Relaxed structures from a DFT study of an O vacancy near the interface of Hf0.5Zr0.5O2/SiO2 on Si(001)

They can include metastable forms and reference structures, such as a clean host or a free molecule. Learned potentials proposed many of the starting structures, and made any amorphous part.

A periodic cell (H8Hf34O259Si244Zr32, charge +2), relaxed in HSE06:
577
Lattice="10.8885 10.8885 0 -10.8885 10.8885 0 1.0861 -0.355 38.0228" pbc="T T T"
O 2.881 13.623 0.131
O -2.554 8.129 0.198
O -8.025 13.61 0.178
O -2.57 18.974 0.229
Si -1.435 9.309 0.26
Si -6.875 14.76 0.349
Si 4.029 14.773 0.305
Si -1.424 20.121 0.326
Si 1.987 7.063 0.395
Si -6.797 9.358 0.422
Si 4.106 9.378 0.427
Si 1.616 12.642 0.44
Si 1.984 17.913 0.383
Si 1.608 1.723 0.47
Si -3.658 6.986 0.539
Si -1.696 3.565 0.643
Si -3.398 12.697 0.588
Si 7.492 12.702 0.582
Si -1.713 14.463 0.625
Si -3.69 17.843 0.551
Si 0.238 8.181 1.546
Si -8.05 10.923 1.633
Si 2.842 10.949 1.616
Si 0.249 19.016 1.585
Si -2.418 10.92 1.724
Si 8.467 10.906 1.709
Si -5.221 13.678 1.685
Si 5.675 13.696 1.671
Si 3.013 16.348 1.742
Si -2.549 5.391 1.821
Si 2.999 5.475 1.751
Si -5.252 8.196 1.754
Si 5.627 8.193 1.765
Si -2.57 16.262 1.834
Si 0.107 2.757 1.89
Si 0.106 13.662 1.864
Si -1.084 6.811 3.004
Si -9.352 9.526 3.014
Si 1.537 9.55 2.996
Si -6.613 12.258 2.988
Si 4.279 12.277 2.976
Si -1.098 17.67 3.025
Si 1.554 4.16 3.097
Si -6.545 6.804 3.131
Si 4.336 6.805 3.142
Si -3.855 9.576 3.054
Si 7.032 9.573 3.053
Si 1.555 15.048 3.09
Si -1.114 1.282 3.197
Si -3.952 4.121 3.166
Si -1.101 12.187 3.193
Si -3.961 14.991 3.182
Si -2.536 2.71 4.436
Si -7.967 8.191 4.396
Si -2.477 8.17 4.371
Si 2.914 8.204 4.387
Si -5.252 10.918 4.394
Si 5.635 10.925 4.382
Si -7.955 13.624 4.384
Si -2.53 13.596 4.446
Si 2.935 13.627 4.38
Si -2.482 19.056 4.375
Si -5.24 5.472 4.538
Si 0.218 5.502 4.454
Si 5.644 5.47 4.543
Si -10.633 10.831 4.496
Si 0.265 10.844 4.491
Si 0.219 16.376 4.464
Si -1.153 4.094 5.768
Si 4.259 4.078 5.803
Si -3.823 6.839 5.801
Si 1.581 6.854 5.78
Si -6.594 9.544 5.764
Si -1.138 9.501 5.788
Si 4.293 9.552 5.755
Si -9.281 12.256 5.783
Si -3.895 12.251 5.782
Si 1.615 12.261 5.785
Si 6.989 12.255 5.776
Si -1.149 14.977 5.781
Si 4.262 14.968 5.798
Si -3.827 17.726 5.804
Si 1.58 17.734 5.787
Si -1.146 20.381 5.796
Si 0.22 2.731 7.121
Si 2.923 5.479 7.126
Si -5.215 8.193 7.133
Si 5.669 8.199 7.129
Si -2.508 10.888 7.104
Si 8.373 10.889 7.104
Si -5.238 13.619 7.136
Si 0.227 13.617 7.128
Si 5.646 13.616 7.133
Si 2.926 16.361 7.13
Si -2.489 5.449 7.158
Si 0.22 8.164 7.158
Si -7.931 10.907 7.155
Si 2.963 10.909 7.154
Si -2.488 16.341 7.161
Si 0.216 19.048 7.164
Si -1.163 1.363 8.462
Si -3.881 4.079 8.485
Si 1.572 4.121 8.469
Si -6.58 6.809 8.482
Si -1.129 6.807 8.519
Si 4.31 6.814 8.479
Si -9.306 9.527 8.492
Si -3.841 9.547 8.483
Si 1.591 9.528 8.489
Si 7.041 9.55 8.488
Si -6.562 12.266 8.511
Si -1.156 12.251 8.465
Si 4.329 12.262 8.517
Si -3.876 14.974 8.49
Si 1.579 15.002 8.477
Si -1.132 17.696 8.53
Si 2.97 2.797 9.809
Si -5.227 5.444 9.847
Si 5.667 5.457 9.849
Si -7.921 8.179 9.848
Si -5.174 10.909 9.846
Si 0.189 10.869 9.809
Si 11.068 10.87 9.812
Si -2.521 13.601 9.839
Si 8.355 13.593 9.839
Si 2.973 13.674 9.82
Si 0.227 5.445 9.867
Si -2.503 8.177 9.854
Si 2.971 8.179 9.851
Si 8.38 8.184 9.864
Si 5.71 10.904 9.862
Si 0.233 16.332 9.867
Si 1.579 1.391 11.032
Si 1.588 12.263 11.046
Si -1.195 4.092 11.164
Si 4.33 4.117 11.245
Si -3.88 6.817 11.189
Si 1.605 6.817 11.204
Si 7.008 6.825 11.208
Si -6.502 9.527 11.175
Si -1.159 9.535 11.233
Si 4.387 9.515 11.196
Si 9.721 9.538 11.249
Si -1.176 14.979 11.172
Si 1.606 17.702 11.205
Si -3.845 12.248 11.257
Si 7.041 12.239 11.275
Si 4.333 14.991 11.255
Si -7.881 10.997 12.342
Si 0.184 2.662 12.384
Si 2.996 10.967 12.37
Si 0.203 13.544 12.395
Si -2.535 5.471 12.544
Si -2.509 16.372 12.545
Si 2.989 5.519 12.597
Si -5.178 8.165 12.613
Si 0.233 8.169 12.553
Si -5.19 13.633 12.615
Si 5.691 13.614 12.639
Si 2.988 16.398 12.594
Si 0.242 19.062 12.555
Si 5.71 8.164 12.654
Si -2.534 10.847 12.651
Si 8.345 10.841 12.685
Si 1.532 4.047 13.662
Si -9.172 9.617 13.662
Si 1.697 9.594 13.699
Si 1.56 14.912 13.687
Si -1.152 6.824 13.909
Si -6.588 12.228 13.882
Si -1.082 12.212 13.866
Si 4.301 12.186 13.904
Si 9.807 12.221 13.876
Si -1.121 17.707 13.93
Si -3.856 4.126 13.986
Si -6.598 6.897 14.039
Si -3.84 15.024 13.963
Si 4.279 6.894 14.077
Si -3.849 9.483 14.105
Si 7.044 9.468 14.168
Si 2.626 2.528 15.013
Si 0.057 5.187 15.03
Si 2.634 13.37 15.042
Si 0.076 16.047 15.041
Si 0.595 0.189 15.066
Si -2.141 2.979 15.135
Si -7.527 8.813 15.112
Si 0.565 11.06 15.089
Si -2.143 13.86 15.114
Si 3.3 8.78 15.192
Si -5.738 10.435 15.158
Si 5.123 10.397 15.216
Si -5.007 5.732 15.325
Si 5.911 5.728 15.32
Si -2.651 7.85 15.442
Si 8.287 7.824 15.498
O 1.588 1.388 15.567
O -1.03 4.087 15.637
O 1.568 12.252 15.583
O -1.025 14.951 15.634
O -3.826 6.769 15.753
O 7.088 6.759 15.775
H 0.835 5.813 16.121
H 0.864 16.654 16.135
O 3.047 3.398 16.328
O -2.748 13.095 16.426
O 3.074 14.163 16.395
O 0.309 21.068 16.415
O 0.262 10.204 16.46
O 8.165 13.111 16.461
O -8.257 8.758 16.603
H -5.486 10.835 16.572
H 5.376 10.833 16.619
O 5.288 5.249 16.748
O 2.506 8.696 16.661
O 5.231 16.189 16.759
O -2.013 8.111 16.945
O -1.936 18.901 17.014
Si 1.238 9.351 17.447
Si 1.326 20.225 17.369
Si 2.584 3.427 17.87
Si 2.603 14.221 17.933
O 1.097 4.085 18.041
O -0.903 5.925 17.99
Si -2.981 13.483 17.965
Si 7.929 13.564 17.987
O 6.492 14.305 18.047
O -0.808 16.692 17.968
O 0.524 18.965 17.963
O 0.341 8.201 18.132
O -4.425 14.207 18.077
O 1.092 14.828 18.073
Si -0.921 18.29 18.132
Si -1.115 7.517 18.161
Si -5.506 15.403 18.166
Si 5.349 15.438 18.172
O 2.535 1.91 18.385
O -1.622 3.479 18.449
O -1.658 14.292 18.464
O 3.855 4.147 18.614
Si -0.376 4.521 18.606
O -9.092 10.272 18.593
O 1.781 10.279 18.646
O 2.596 12.75 18.567
O 3.845 15.011 18.634
Si -0.372 15.281 18.624
O -3.147 12.161 18.849
O 7.734 12.274 18.911
O 6.034 5.453 19.331
Si -8.953 11.679 19.348
O -4.976 5.47 19.385
Si 1.914 11.637 19.485
O -1.818 7.8 19.628
O -1.363 18.535 19.688
O 0.47 1.339 19.853
O -4.193 10.058 20
O 6.788 10.073 19.975
O 0.45 12.217 19.97
O -0.168 4.718 20.195
Si -3.3 11.389 20.238
O -0.202 15.459 20.227
Si 7.601 11.449 20.271
O -8.019 11.502 20.637
O -1.769 11.077 20.736
O 9.139 11.141 20.75
O 2.763 11.387 20.819
Si -4.515 5.149 20.899
Si -4.571 16.081 20.899
Si -0.432 1.064 21.144
O -3.062 4.5 21.148
Si -1.653 8.02 21.223
Hf 6.17 8.713 21.234
Si -0.488 11.895 21.227
Hf -4.917 8.734 21.262
Si -1.35 18.725 21.28
O -3.058 15.707 21.384
O 6.961 12.243 21.525
O -3.869 12.264 21.478
O -5.644 14.985 21.466
O -4.495 6.637 21.558
O 6.07 6.625 21.603
O -6.769 8.12 21.565
O 3.393 5.919 21.679
O 7.997 8.052 21.729
O -0.504 8.987 21.675
O 5.297 15.061 21.655
Zr -1.151 4.502 21.817
Zr -1.076 15.315 21.917
O 3.178 16.589 21.917
O -0.548 19.937 21.881
O -0.832 2.405 22.048
O -3.014 8.543 22.022
O 4.258 8.513 22.015
O 2.686 3.334 22.134
O -1.511 6.605 22.067
O 1.698 7.837 22.139
Si 3.85 4.445 22.193
O -0.935 13.216 22.155
O 0.491 0.393 22.323
O -1.121 17.413 22.277
O 1.62 18.679 22.274
Si 3.162 7.338 22.407
O 0.4 11.232 22.442
Si 3.923 15.263 22.447
Si 3.093 18.128 22.421
Hf -8.075 12.025 22.513
O 2.983 13.963 22.464
O -5.378 10.119 22.594
Hf 2.794 11.833 22.719
O 6.463 9.779 22.799
O 4.651 11.361 23.097
O -6.322 12.582 23.144
O 0.415 4.8 23.193
Zr 0.706 9.188 23.214
Zr -3.246 17.456 23.248
Hf -4.559 11.852 23.264
O 0.444 15.52 23.308
Zr 0.813 20.203 23.261
Zr -3.277 6.767 23.35
O -8.13 10.127 23.437
Hf 6.62 11.74 23.398
O 2.542 9.978 23.612
O -4.439 15.918 23.836
O 1.583 1.932 23.895
O 3.863 4.634 23.853
O -2.05 4.868 23.909
O -4.456 5.242 23.934
Zr 4.658 9.379 24.028
O 1.55 12.787 24.026
O -2.008 15.694 23.986
Hf -0.433 1.648 24.077
O 3.447 7.263 24.061
O 3.882 15.509 24.108
O 3.471 18.231 24.084
Hf 1.914 3.89 24.232
O 6.005 7.625 24.165
O -4.919 7.794 24.191
Hf -0.403 12.436 24.184
O 8.365 12.788 24.2
Zr -6.327 9.483 24.414
Hf 1.91 14.729 24.437
O -2.488 12.625 24.475
O 5.883 13.23 24.63
O 0.61 7.784 24.698
Zr -0.42 16.958 24.718
Zr -0.405 5.959 24.757
O -2.049 7.408 24.83
O -4.416 10.395 24.844
O 10.662 10.688 24.786
O -2.131 18.262 24.776
O 0.626 18.803 24.796
O -0.346 10.575 24.858
Zr 7.425 14.568 24.91
Hf 5.072 6.015 25.001
Zr -3.453 14.613 25.069
Hf 5.066 17.043 25.137
O 6.178 10.497 25.157
O -4.679 12.9 25.172
O 0.085 3.174 25.376
O 3.547 11.804 25.436
O 1.48 5.534 25.473
O -6.842 11.238 25.538
O 1.415 16.459 25.515
O 0.099 13.929 25.59
O 3.795 8.971 25.927
O 2.704 3.092 26.017
Hf 2.259 7.384 25.991
Zr -3.283 11.4 26.131
O -5.309 15.072 26.055
O 5.667 15.208 26.094
O -7.177 8.775 26.187
Zr 4.554 13.346 26.235
Hf 2.143 18.272 26.155
Zr -6.388 13.257 26.317
O 2.679 14.15 26.341
O 6.793 6.251 26.354
O -1.044 5.915 26.642
O 3.854 6.196 26.581
O -4.239 6.556 26.551
O 8.638 9.659 26.608
O -1.018 16.893 26.645
O -2.4 9.588 26.702
O 3.758 17.012 26.734
Hf -2.445 7.476 26.805
Hf 8.374 7.51 26.805
Hf 10.529 10.43 26.849
O 1.453 0.772 26.907
O -2.939 3.586 26.855
O 1.349 9.118 26.864
Hf -0.406 10.219 26.921
Zr 3.012 10.568 26.862
Zr 6.774 10.427 27.006
O -1.398 12.056 27.045
O -2.915 14.629 26.954
O 1.269 11.674 27.061
O 9.947 12.345 27.104
O 1.271 20.011 27.066
Hf 0.923 2.696 27.249
Zr -7.851 10.492 27.153
Hf 0.977 13.622 27.398
O 4.883 11.631 27.489
O 6.561 8.612 27.704
O -3.93 12.243 27.826
Zr -4.312 4.849 27.875
O -6.647 12.022 27.879
Zr -4.411 15.835 27.921
O 1.895 6.82 28.032
O -0.759 7.915 27.996
O 5.002 14.131 28.218
O 1.814 17.731 28.201
O -0.912 18.768 28.184
O -0.53 3.905 28.305
O 7.341 11.931 28.258
O -6.062 14.544 28.328
O -0.558 14.701 28.322
Hf -2.134 13.351 28.44
Hf 8.86 13.382 28.412
O 2.176 3.752 28.474
Zr 3.347 5.41 28.537
O -2.729 6.09 28.56
O -2.817 17.006 28.599
Zr 3.284 16.436 28.656
Hf -0.803 5.861 28.788
O 2.916 9.577 28.811
Hf -0.903 16.743 28.833
O -0.223 10.212 28.942
O 10.583 10.356 28.941
O 2.241 14.725 28.876
O 5.212 6.327 28.954
Zr 1.004 8.48 29.004
O 5.306 16.89 29.014
O -8.054 9.691 29.108
Zr 0.774 19.443 29.153
Zr 5.631 12.547 29.332
Zr -5.367 12.764 29.406
O 7.272 14.353 29.442
O 0.829 1.879 29.452
Hf 5.717 8.245 29.523
O 0.772 12.617 29.545
O -3.667 14.305 29.487
O 5.41 10.376 29.756
O -5.225 10.871 29.989
O 3.697 12.239 29.995
O 0.316 6.943 30.184
O -1.81 12.538 30.247
O -7.227 12.437 30.3
O 0.166 17.815 30.289
Hf 2.24 2.965 30.397
O 2.968 5.118 30.448
O 9.164 12.874 30.379
O -3.801 8.005 30.544
Hf 2.213 13.502 30.508
O 7.288 8.144 30.568
Hf 3.469 10.219 30.584
Hf -6.951 10.338 30.596
Zr -0.253 11.21 30.716
Zr 10.812 11.416 30.714
O 3.477 16.776 30.713
Hf -5.352 6.805 30.83
O -1.443 15.548 30.816
O -1.461 4.791 30.906
O 1.331 9.417 30.894
O 4.354 8.421 31.015
O 0.7 20.319 31.046
O -6.414 8.463 31.218
O -1.273 8.918 31.24
O 5.764 13.574 31.316
O -5.177 13.681 31.399
Zr 7.888 14.203 31.41
Zr -3.11 14.232 31.516
O 1.008 14.817 31.576
O 0.966 3.952 31.704
Si -2.819 8.649 31.653
O 1.872 11.821 31.818
O 1.637 1.194 31.856
O -4.085 5.347 31.918
O 3.434 14.477 32.039
Si -0.414 15.465 32.04
Si -0.404 4.684 32.115
Hf 0.381 8.005 32.14
Si 7.58 8.488 32.111
O -3.81 15.954 32.229
O 3.337 3.471 32.3
O -3.384 10.041 32.259
Hf 0.102 18.865 32.316
O 2.383 7.35 32.419
O 9.029 7.942 32.421
O 7.304 10.049 32.4
O 9.719 11.032 32.356
Zr 2.324 16.276 32.416
Zr 2.464 5.315 32.545
O -1.032 11.275 32.549
O 2.239 18.311 32.526
O -7.787 10.077 32.636
Si 4.756 13.705 32.595
O 0.179 6.044 32.74
O -3.223 12.683 32.698
O 7.726 12.712 32.668
Si -6.169 13.647 32.688
O 0.213 16.776 32.748
O -2.793 7.506 32.836
O 3.33 9.957 32.827
O 6.401 7.691 32.988
Si -2.578 11.242 33.026
Si 8.266 11.228 33.009
Si -8.253 11.595 33.043
O -6.705 12.154 33.044
O 4.196 12.246 33.022
O 4.689 6.009 33.054
O -5.405 7.047 33.1
Hf 4.107 8.038 33.129
Si 2.783 11.45 33.143
O -1.105 14.482 33.142
O -1.135 3.736 33.236
Si -3.89 6.37 33.203
Si 6.321 6.005 33.272
Hf -7.091 8.295 33.266
O 0.114 8.801 33.929
O 5.327 14.449 33.92
O -5.521 14.341 34.012
O 0.211 19.69 34.095
O 2.682 16.312 34.332
O 1.956 0.768 34.476
O 2.374 5.327 34.49
O 1.966 11.684 34.477
O -3.409 5.716 34.572
O -2.844 10.984 34.614
O 8.124 11.075 34.62
O 7.117 5.889 34.676
Si -0.921 14.327 34.815
Si -0.856 3.478 34.881
O 3.487 7.676 34.955
O 0.625 13.826 35.147
O 3.317 18.704 35.09
O 0.634 2.862 35.186
O -2.088 13.352 35.298
O 8.784 13.477 35.34
O -1.586 7.489 35.414
Si -0.152 8.26 35.433
O 3.436 13.571 35.421
O -1.328 15.787 35.353
O -1.672 18.348 35.386
O 3.448 2.607 35.481
O -1.063 4.934 35.535
Si 2.452 6.549 35.549
O 6.159 12.653 35.541
Si -5.826 13.78 35.534
Si 5.057 13.865 35.452
Si 2.43 17.405 35.535
Si -0.177 19.01 35.498
Si 1.959 1.946 35.598
O -4.735 12.563 35.647
Si 1.952 12.898 35.567
Si -2.448 16.948 35.621
Si -2.237 6.048 35.678
Si -3.146 12.169 35.672
Si 7.748 12.262 35.652
O 0.87 17.783 35.687
O 0.997 7.191 35.766
O -0.119 9.326 36.68
O 5.392 14.816 36.727
O -0.034 20.045 36.75
O -5.49 14.772 36.773
O 1.876 1.249 37.047
O 2.815 5.938 37
O 1.871 12.211 37.019
O 2.808 16.787 36.975
O -2.985 5.99 37.102
O 8.073 11.777 37.14
O -3.031 16.858 37.121
H -5.083 9.566 37.218
H 5.84 9.582 37.231
O -2.768 11.711 37.155
H -0.106 3.606 37.338
H -0.174 14.539 37.307
O -6.786 7.857 37.976
O 4.109 7.889 37.976
